Relaxed structures from a DFT study of Sn on Si's site at the Lomer edge dislocation in Si (Fd-3m)

They can include metastable forms and reference structures, such as a clean host or a free molecule. Learned potentials proposed many of the starting structures, and made any amorphous part.

The defect in the dipole's cell (Si559Sn), relaxed in r2SCAN:
560
Lattice="19.118 -19.3038 -1.9265 19.1181 19.3038 1.9234 0 0 15.3992" pbc="T T T"
Si 19.205 -17.246 0
Si 21.22 -15.865 -0.001
Si 17.402 -15.831 0.003
Si 15.893 -11.679 -0.001
Si 19.629 -11.738 -0.001
Si 23.469 -11.733 -0.002
Si 12.126 -11.556 -0.001
Si 25.448 -10.37 -0.002
Si 10.194 -10.292 0
Si 14.049 -10.293 -0.001
Si 17.783 -10.318 -0.001
Si 21.551 -10.344 -0.002
Si 8.273 -6.473 0
Si 12.114 -6.473 -0.001
Si 15.823 -6.31 -0.001
Si 19.526 -6.194 -0.001
Si 23.392 -6.166 -0.001
Si 27.335 -6.058 0.018
Si 31.289 -6.059 0.018
Si 10.193 -5.239 0
Si 6.491 -5.024 0
Si 13.896 -5.024 -0.001
Si 17.574 -4.815 -0.002
Si 21.388 -4.805 -0.002
Si 25.281 -4.737 0.001
Si 33.343 -4.738 0.001
Si 9.003 -1.246 -0.001
Si 11.384 -1.246 0
Si 5.415 -0.766 0
Si 14.971 -0.765 -0.001
Si 1.549 -0.708 0.001
Si 18.839 -0.708 0
Si 22.706 -0.662 0.002
Si 35.919 -0.662 0
Si 26.609 -0.503 0.024
Si 32.016 -0.502 0.024
Si 29.312 -4.654 0.113
Si 18.853 -18.591 1.924
Si 17.584 -14.479 1.927
Si 21.396 -14.495 1.923
Si 19.535 -13.103 1.925
Si 23.396 -13.136 1.923
Si 15.826 -12.991 1.924
Si 10.194 -9.012 1.924
Si 14.049 -9.009 1.924
Si 17.781 -8.983 1.924
Si 21.549 -8.954 1.923
Si 25.441 -8.945 1.93
Si 29.312 -8.931 1.926
Si 8.262 -7.747 1.925
Si 12.125 -7.747 1.924
Si 15.892 -7.622 1.924
Si 19.625 -7.561 1.924
Si 23.467 -7.57 1.924
Si 27.363 -7.5 1.935
Si 10.193 -3.993 1.924
Si 6.584 -3.723 1.925
Si 13.803 -3.723 1.924
Si 17.385 -3.459 1.923
Si 21.209 -3.435 1.924
Si 25.154 -3.34 1.924
Si 33.471 -3.34 1.925
Si 8.505 -2.478 1.924
Si 11.882 -2.479 1.925
Si 4.989 -2.099 1.925
Si 15.398 -2.098 1.924
Si 19.192 -2.052 1.924
Si 23.048 -2.017 1.924
Si 35.576 -2.017 1.923
Si 27.046 -1.892 1.921
Si 31.579 -1.893 1.921
Si 7.941 1.895 1.925
Si 12.446 1.895 1.925
Si 3.942 2.022 1.925
Si 16.446 2.022 1.925
Si 20.301 2.057 1.925
Si 24.086 2.116 1.935
Si 34.539 2.117 1.934
Si 27.624 2.482 1.921
Si 31 2.481 1.922
Si 10.193 3.11 1.925
Si 6.046 3.343 1.925
Si 14.341 3.342 1.925
Si 18.286 3.438 1.924
Si 22.104 3.472 1.929
Si 25.699 3.724 1.924
Si 32.925 3.724 1.923
Si 29.313 3.997 1.924
Si 8.257 7.483 1.925
Si 12.131 7.482 1.925
Si 16.037 7.569 1.924
Si 19.877 7.565 1.924
Si 23.612 7.624 1.923
Si 27.38 7.747 1.923
Si 10.194 8.925 1.925
Si 14.057 8.933 1.925
Si 17.954 8.958 1.925
Si 21.723 8.985 1.924
Si 25.456 9.01 1.924
Si 23.682 12.993 1.923
Si 16.114 13.136 1.925
Si 19.979 13.109 1.924
Si 18.117 14.499 1.924
Si 21.931 14.488 1.924
Si 29.313 -3.117 1.954
Si 19.201 -17.248 3.848
Si 21.217 -15.867 3.847
Si 17.393 -15.839 3.848
Si 15.893 -11.678 3.849
Si 19.63 -11.736 3.848
Si 23.466 -11.737 3.85
Si 12.126 -11.554 3.849
Si 10.194 -10.291 3.849
Si 14.049 -10.292 3.849
Si 17.782 -10.318 3.849
Si 21.552 -10.344 3.848
Si 8.273 -6.473 3.85
Si 12.114 -6.472 3.849
Si 15.824 -6.31 3.849
Si 19.528 -6.194 3.848
Si 23.394 -6.166 3.848
Si 27.348 -6.036 3.85
Si 31.277 -6.036 3.85
Si 10.193 -5.239 3.849
Si 6.491 -5.024 3.85
Si 13.896 -5.023 3.849
Si 17.575 -4.815 3.848
Si 21.392 -4.806 3.848
Si 25.285 -4.739 3.848
Si 33.339 -4.74 3.849
Si 9.003 -1.246 3.849
Si 11.384 -1.246 3.849
Si 5.412 -0.766 3.85
Si 14.974 -0.765 3.849
Si 18.845 -0.709 3.849
Si 22.717 -0.665 3.849
Si 35.907 -0.664 3.848
Si 26.66 -0.542 3.848
Si 31.965 -0.542 3.847
Si 7.546 0.544 3.849
Si 12.84 0.544 3.849
Si 3.606 0.668 3.85
Si 16.781 0.668 3.848
Si 20.653 0.713 3.848
Si 24.524 0.77 3.849
Si 34.101 0.771 3.848
Si 28.12 1.246 3.845
Si 30.504 1.246 3.846
Si 10.193 4.571 3.849
Si 6.17 4.74 3.849
Si 14.217 4.739 3.85
Si 18.109 4.808 3.849
Si 25.608 5.025 3.848
Si 33.016 5.026 3.848
Si 29.313 5.241 3.849
Si 8.232 6.035 3.849
Si 12.155 6.034 3.85
Si 16.108 6.167 3.849
Si 23.679 6.312 3.848
Si 27.391 6.474 3.849
Si 31.233 6.475 3.848
Si 17.956 10.348 3.85
Si 21.724 10.321 3.849
Si 25.457 10.294 3.848
Si 19.88 11.742 3.849
Si 23.614 11.681 3.848
Si 22.12 15.844 3.849
Si 18.296 15.869 3.849
Si 20.313 17.252 3.848
Si 25.444 -10.377 3.852
Si 29.312 -4.57 3.867
Si 1.543 -0.709 3.85
Si 21.922 4.824 3.853
Si 19.971 6.2 3.85
Si 14.065 10.359 3.856
Si 16.039 11.733 3.851
Si 12.143 11.803 3.861
Si 18.853 -18.591 5.773
Si 17.584 -14.479 5.769
Si 21.394 -14.498 5.772
Si 19.534 -13.104 5.771
Si 23.393 -13.14 5.772
Si 15.826 -12.991 5.773
Si 10.194 -9.012 5.774
Si 14.049 -9.009 5.774
Si 17.782 -8.983 5.774
Si 21.55 -8.954 5.773
Si 25.446 -8.937 5.773
Si 29.312 -8.927 5.772
Si 8.262 -7.747 5.774
Si 12.125 -7.747 5.774
Si 15.892 -7.622 5.774
Si 19.626 -7.561 5.773
Si 23.468 -7.569 5.773
Si 27.373 -7.485 5.773
Si 10.193 -3.993 5.774
Si 6.583 -3.723 5.774
Si 13.804 -3.722 5.774
Si 17.386 -3.459 5.773
Si 21.212 -3.435 5.773
Si 25.16 -3.34 5.772
Si 33.465 -3.341 5.773
Si 29.313 -3.108 5.774
Si 8.505 -2.478 5.774
Si 11.882 -2.479 5.774
Si 4.987 -2.099 5.775
Si 15.399 -2.098 5.773
Si 19.195 -2.052 5.773
Si 23.052 -2.018 5.773
Si 35.571 -2.018 5.772
Si 27.055 -1.892 5.772
Si 31.57 -1.893 5.772
Si 7.94 1.894 5.774
Si 12.447 1.894 5.774
Si 3.939 2.021 5.774
Si 16.448 2.021 5.774
Si 20.305 2.056 5.773
Si 24.101 2.102 5.774
Si 34.523 2.103 5.772
Si 27.623 2.479 5.771
Si 31.002 2.478 5.773
Si 10.193 3.109 5.774
Si 6.045 3.342 5.774
Si 14.342 3.341 5.774
Si 18.289 3.437 5.773
Si 22.113 3.463 5.774
Si 25.7 3.723 5.773
Si 32.924 3.724 5.772
Si 29.313 3.992 5.772
Si 8.256 7.481 5.775
Si 12.131 7.48 5.775
Si 16.039 7.566 5.776
Si 19.877 7.567 5.774
Si 23.613 7.625 5.773
Si 27.38 7.749 5.773
Si 10.193 8.923 5.776
Si 14.061 8.927 5.778
Si 17.954 8.958 5.775
Si 21.723 8.986 5.773
Si 25.456 9.011 5.773
Si 23.681 12.993 5.773
Si 16.113 13.137 5.775
Si 19.977 13.109 5.774
Si 18.114 14.498 5.774
Si 21.929 14.487 5.774
Si 19.204 -17.247 7.697
Si 21.219 -15.866 7.698
Si 17.401 -15.831 7.693
Si 15.893 -11.679 7.698
Si 19.628 -11.738 7.697
Si 23.466 -11.738 7.695
Si 12.126 -11.556 7.698
Si 25.444 -10.377 7.693
Si 10.194 -10.292 7.699
Si 14.049 -10.293 7.698
Si 17.782 -10.319 7.698
Si 21.551 -10.346 7.697
Si 8.273 -6.473 7.699
Si 12.114 -6.472 7.699
Si 15.824 -6.31 7.699
Si 19.528 -6.194 7.698
Si 23.394 -6.166 7.697
Si 27.348 -6.036 7.696
Si 31.277 -6.036 7.696
Si 10.193 -5.238 7.699
Si 6.491 -5.024 7.699
Si 13.897 -5.023 7.699
Si 17.576 -4.815 7.698
Si 21.392 -4.806 7.698
Si 25.285 -4.739 7.696
Si 33.339 -4.74 7.696
Si 29.312 -4.57 7.681
Si 9.003 -1.246 7.699
Si 11.384 -1.246 7.699
Si 5.412 -0.766 7.699
Si 14.974 -0.765 7.698
Si 1.543 -0.709 7.699
Si 18.845 -0.709 7.698
Si 22.717 -0.665 7.697
Si 35.907 -0.664 7.696
Si 26.66 -0.541 7.697
Si 31.965 -0.541 7.697
Si 7.546 0.544 7.699
Si 12.84 0.544 7.699
Si 3.606 0.668 7.7
Si 16.781 0.668 7.698
Si 20.653 0.713 7.698
Si 24.524 0.77 7.698
Si 34.101 0.771 7.696
Si 28.12 1.246 7.698
Si 30.504 1.246 7.699
Si 10.193 4.57 7.699
Si 6.17 4.739 7.699
Si 14.217 4.738 7.699
Si 18.111 4.806 7.698
Si 21.923 4.823 7.695
Si 25.608 5.025 7.697
Si 33.016 5.026 7.697
Si 29.312 5.241 7.695
Si 8.232 6.032 7.699
Si 12.155 6.032 7.699
Si 16.111 6.163 7.699
Si 19.972 6.199 7.697
Si 23.679 6.312 7.697
Si 27.391 6.474 7.697
Si 31.233 6.474 7.696
Si 17.956 10.348 7.699
Si 21.724 10.321 7.698
Si 25.456 10.294 7.698
Si 14.059 10.367 7.699
Si 16.038 11.734 7.699
Si 19.879 11.742 7.699
Si 23.613 11.681 7.698
Si 12.133 11.819 7.699
Si 22.119 15.844 7.698
Si 18.293 15.869 7.699
Si 20.31 17.251 7.698
Si 18.86 -18.59 9.623
Si 17.583 -14.48 9.622
Si 21.397 -14.495 9.623
Si 19.534 -13.104 9.623
Si 23.396 -13.136 9.622
Si 15.827 -12.992 9.624
Si 10.194 -9.012 9.624
Si 14.049 -9.009 9.623
Si 17.781 -8.983 9.623
Si 21.549 -8.955 9.622
Si 25.44 -8.946 9.614
Si 29.312 -8.931 9.619
Si 8.262 -7.748 9.624
Si 12.125 -7.747 9.624
Si 15.892 -7.623 9.623
Si 19.625 -7.562 9.622
Si 23.466 -7.57 9.621
Si 27.363 -7.501 9.61
Si 10.193 -3.993 9.624
Si 6.584 -3.723 9.624
Si 13.803 -3.723 9.624
Si 17.384 -3.459 9.623
Si 21.209 -3.435 9.622
Si 25.153 -3.34 9.62
Si 33.471 -3.34 9.62
Si 29.312 -3.116 9.593
Si 8.505 -2.478 9.624
Si 11.882 -2.479 9.624
Si 4.989 -2.098 9.625
Si 15.398 -2.098 9.623
Si 19.192 -2.052 9.623
Si 23.047 -2.017 9.622
Si 35.576 -2.017 9.621
Si 27.046 -1.892 9.623
Si 31.579 -1.892 9.622
Si 7.94 1.894 9.624
Si 12.446 1.894 9.624
Si 3.941 2.022 9.624
Si 16.446 2.022 9.623
Si 20.302 2.057 9.622
Si 24.087 2.115 9.613
Si 34.537 2.116 9.611
Si 27.624 2.483 9.622
Si 31 2.482 9.623
Si 10.193 3.109 9.624
Si 6.046 3.342 9.624
Si 14.341 3.341 9.624
Si 18.286 3.437 9.624
Si 22.105 3.471 9.619
Si 25.699 3.724 9.622
Si 32.925 3.725 9.621
Si 29.313 3.997 9.621
Si 8.257 7.48 9.623
Si 12.131 7.48 9.622
Si 16.04 7.565 9.622
Si 19.878 7.565 9.623
Si 23.612 7.624 9.623
Si 27.38 7.747 9.622
Si 10.194 8.923 9.622
Si 14.061 8.926 9.619
Si 17.955 8.956 9.623
Si 21.723 8.985 9.623
Si 25.456 9.01 9.623
Si 23.681 12.993 9.623
Si 16.113 13.137 9.623
Si 19.977 13.109 9.623
Si 18.114 14.498 9.623
Si 21.929 14.487 9.623
Si 29.313 -4.652 11.434
Si 19.204 -17.246 11.548
Si 21.22 -15.865 11.548
Si 17.399 -15.834 11.548
Si 15.894 -11.679 11.548
Si 19.629 -11.738 11.548
Si 23.469 -11.733 11.547
Si 12.126 -11.556 11.548
Si 25.448 -10.37 11.547
Si 10.194 -10.292 11.549
Si 14.05 -10.293 11.548
Si 17.783 -10.318 11.548
Si 21.552 -10.344 11.547
Si 8.273 -6.473 11.549
Si 12.114 -6.473 11.548
Si 15.823 -6.311 11.548
Si 19.526 -6.195 11.547
Si 23.392 -6.167 11.546
Si 27.336 -6.058 11.526
Si 31.289 -6.059 11.527
Si 10.193 -5.239 11.549
Si 6.491 -5.024 11.549
Si 13.896 -5.024 11.548
Si 17.574 -4.815 11.548
Si 21.388 -4.805 11.547
Si 25.282 -4.737 11.544
Si 33.343 -4.738 11.544
Si 9.003 -1.246 11.549
Si 11.384 -1.246 11.549
Si 5.415 -0.765 11.549
Si 14.971 -0.765 11.548
Si 1.549 -0.708 11.549
Si 18.839 -0.708 11.547
Si 22.706 -0.662 11.545
Si 35.918 -0.662 11.544
Si 26.611 -0.503 11.521
Si 32.014 -0.503 11.52
Si 7.548 0.545 11.549
Si 12.838 0.545 11.549
Si 3.609 0.669 11.549
Si 16.777 0.669 11.548
Si 20.646 0.714 11.547
Si 24.497 0.792 11.535
Si 34.128 0.793 11.533
Si 28.118 1.246 11.546
Si 30.506 1.246 11.547
Si 10.193 4.571 11.549
Si 6.17 4.74 11.549
Si 14.217 4.74 11.549
Si 18.109 4.808 11.548
Si 21.923 4.822 11.548
Si 25.607 5.025 11.547
Si 33.017 5.025 11.547
Si 29.312 5.241 11.547
Si 8.232 6.035 11.549
Si 12.155 6.034 11.549
Si 16.108 6.167 11.549
Si 19.972 6.199 11.548
Si 23.679 6.312 11.548
Si 27.391 6.473 11.548
Si 31.234 6.474 11.547
Si 17.957 10.347 11.548
Si 21.724 10.32 11.548
Si 25.457 10.293 11.548
Si 14.065 10.358 11.541
Si 16.039 11.733 11.547
Si 19.88 11.741 11.548
Si 23.614 11.681 11.547
Si 12.143 11.803 11.537
Si 22.12 15.844 11.548
Si 18.296 15.869 11.548
Si 20.313 17.252 11.548
Si 18.86 -18.59 13.474
Si 17.584 -14.48 13.474
Si 21.397 -14.495 13.473
Si 19.535 -13.104 13.473
Si 23.397 -13.135 13.472
Si 15.827 -12.991 13.474
Si 10.194 -9.012 13.474
Si 14.049 -9.009 13.473
Si 17.782 -8.983 13.473
Si 21.55 -8.954 13.472
Si 25.448 -8.934 13.472
Si 29.312 -8.929 13.472
Si 8.262 -7.748 13.474
Si 12.125 -7.747 13.474
Si 15.892 -7.622 13.473
Si 19.625 -7.561 13.473
Si 23.468 -7.568 13.472
Si 27.376 -7.484 13.472
Si 10.193 -3.994 13.474
Si 6.586 -3.723 13.474
Si 13.801 -3.723 13.473
Si 17.377 -3.46 13.473
Si 21.19 -3.436 13.472
Si 25.106 -3.341 13.472
Si 33.518 -3.342 13.472
Sn 29.313 -3.027 13.474
Si 8.506 -2.478 13.474
Si 11.88 -2.479 13.474
Si 4.993 -2.098 13.474
Si 15.393 -2.097 13.473
Si 19.181 -2.051 13.473
Si 23.02 -2.017 13.473
Si 35.603 -2.017 13.472
Si 26.892 -1.798 13.472
Si 31.733 -1.798 13.472
Si 7.941 1.895 13.474
Si 12.446 1.895 13.474
Si 3.942 2.022 13.474
Si 16.445 2.022 13.473
Si 20.302 2.057 13.473
Si 24.092 2.111 13.474
Si 34.533 2.112 13.472
Si 27.624 2.481 13.472
Si 31.001 2.48 13.473
Si 10.193 3.11 13.474
Si 6.046 3.343 13.474
Si 14.34 3.342 13.474
Si 18.286 3.438 13.474
Si 22.108 3.469 13.474
Si 25.699 3.724 13.473
Si 32.924 3.724 13.472
Si 29.313 3.995 13.472
Si 8.257 7.482 13.473
Si 12.131 7.482 13.473
Si 16.037 7.569 13.474
Si 19.877 7.565 13.473
Si 23.612 7.624 13.473
Si 27.38 7.747 13.473
Si 10.194 8.925 13.473
Si 14.058 8.933 13.473
Si 17.954 8.958 13.474
Si 21.723 8.985 13.473
Si 25.456 9.01 13.473
Si 23.682 12.993 13.472
Si 16.115 13.136 13.472
Si 19.979 13.108 13.473
Si 18.117 14.499 13.473
Si 21.931 14.488 13.473
Si 7.548 0.545 15.399
Si 12.838 0.545 15.399
Si 3.61 0.669 15.4
Si 16.777 0.669 15.399
Si 20.646 0.714 15.399
Si 24.496 0.793 15.413
Si 34.13 0.794 15.411
Si 28.118 1.245 15.396
Si 30.506 1.245 15.397
Si 10.193 4.572 15.399
Si 6.171 4.741 15.399
Si 14.216 4.74 15.399
Si 18.109 4.809 15.399
Si 21.922 4.823 15.399
Si 25.607 5.025 15.398
Si 33.017 5.025 15.397
Si 29.312 5.24 15.397
Si 8.232 6.035 15.399
Si 12.155 6.035 15.399
Si 16.108 6.167 15.399
Si 19.971 6.199 15.399
Si 23.679 6.312 15.398
Si 27.391 6.473 15.398
Si 31.234 6.474 15.397
Si 17.955 10.348 15.399
Si 21.724 10.321 15.398
Si 25.457 10.293 15.398
Si 14.058 10.37 15.399
Si 16.038 11.735 15.399
Si 19.879 11.742 15.398
Si 23.613 11.681 15.398
Si 12.13 11.819 15.399
Si 22.127 15.843 15.398
Si 18.315 15.869 15.398
Si 20.324 17.253 15.398
